Relaxed point defects in YSi2 (I41/amd)

Each is one defect in a periodic cell, named by the atoms that it adds and removes. Nearby atoms may have rearranged, and its site needn't be the most stable one. Unless it was free, the lattice is the bulk crystal's, which may come from another functional.

Ga in place of one Y atom (GaSi36Y17), relaxed in r2SCAN:
54
Lattice="6.0147 6.0147 7.1622 6.0147 -6.0147 7.1622 24.0586 0 14.3245" pbc="T T T"
Si 4.005 -3.005 4.2
Si 3.998 0.992 4.178
Y 6.019 -0.998 5.37
Si 8.042 0.993 6.55
Si 7.982 -3.005 6.557
Si 8.041 3.01 7.744
Si 7.983 -4.999 7.767
Si 7.984 -1.01 7.767
Si 12.034 -1 7.786
Y 10.048 -3.005 8.958
Y 10.038 1.014 8.951
Si 12.034 3.01 10.145
Si 12.034 -5.02 10.158
Si 12.034 -0.99 10.158
Si 10.013 -0.986 11.34
Si 14.055 -0.987 11.34
Si 18.049 -1.009 11.355
Si 14.048 3.01 11.362
Y 12.034 -3.005 12.529
Y 16.049 -3.005 12.517
Y 12.034 1.003 12.533
Y 16.053 1.011 12.533
Si 14.056 -0.988 13.712
Si 18.049 -0.995 13.716
Si 22.041 -0.988 13.713
Si 18.048 3.01 13.73
Si 18.049 -3.005 14.931
Si 18.048 1.005 14.948
Si 22.099 1.015 14.929
Y 20.045 -5.001 16.113
Y 16.052 -1.009 16.113
Y 20.045 -1.008 16.113
Y 24.063 -1.032 16.096
Y 20.035 3.01 16.12
Ga 24.064 3.012 16.363
Si 22.06 -3.005 17.283
Si 22.072 1.026 17.287
Si 26.054 1.026 17.287
Si 22.072 4.994 17.287
Si 24.063 -3.005 18.506
Si 20.07 0.992 18.502
Si 24.063 1.014 18.518
Y 26.058 -5.003 19.695
Y 22.068 -1.006 19.695
Y 26.058 -1.006 19.695
Y 26.063 3.01 19.68
Si 28.115 -3.005 20.882
Si 24.063 1.001 20.878
Si 28.055 0.993 20.875
Si 28.114 -1.01 22.092
Si 28.056 3.01 22.068
Y 30.078 1.037 23.258
Si 32.069 -1.02 24.449
Si 32.081 3.01 24.445

Ga in place of one Si atom (GaSi35Y18), relaxed in r2SCAN:
54
Lattice="6.0147 6.0147 7.1622 6.0147 -6.0147 7.1622 24.0586 0 14.3245" pbc="T T T"
Si 4.026 1.002 4.208
Y 6.015 -1.008 5.378
Y 6.015 3.013 5.378
Si 8.017 1.002 6.573
Si 8.011 -5.012 7.776
Si 8.017 -1.008 7.771
Si 8.017 3.013 7.771
Y 10.032 -3.004 8.948
Y 10.025 1.002 8.945
Si 12.029 -0.997 10.118
Si 16.027 -1 10.143
Si 12.029 3.002 10.118
Si 14.018 -5.012 11.37
Si 10.039 -0.996 11.352
Si 14.019 -0.996 11.352
Si 10.039 3 11.352
Si 14.019 3 11.352
Y 16.01 -2.981 12.546
Y 12.029 1.002 12.53
Y 16.036 1.002 12.535
Y 16.01 4.986 12.546
Si 14.031 -0.996 13.724
Si 18.044 -1 13.707
Si 14.031 3.001 13.724
Si 18.044 3.005 13.707
Si 18.044 -3.002 14.912
Si 22.056 -3.002 14.933
Si 18.044 1.002 14.917
Si 22.062 1.002 14.939
Si 18.044 5.007 14.912
Y 20.048 -5.012 16.107
Y 16.046 -1.006 16.11
Y 20.042 -1.006 16.11
Y 24.059 -1.026 16.099
Y 20.042 3.011 16.11
Si 22.042 -3.01 17.305
Si 18.044 1.002 17.287
Si 22.016 1.002 17.297
Si 26.101 1.002 17.297
Si 24.059 -2.998 18.5
Ga 24.059 1.002 18.504
Si 24.059 5.003 18.5
Y 26.067 -5.012 19.697
Y 26.093 -1.029 19.708
Y 26.093 3.034 19.708
Si 28.072 -3.013 20.886
Si 24.059 1.002 20.887
Si 28.071 1.002 20.897
Si 28.072 5.018 20.886
Si 28.071 -1.008 22.096
Y 30.073 -2.984 23.261
Y 30.073 1.002 23.282
Si 32.09 -1 24.467
Si 32.09 3.005 24.467
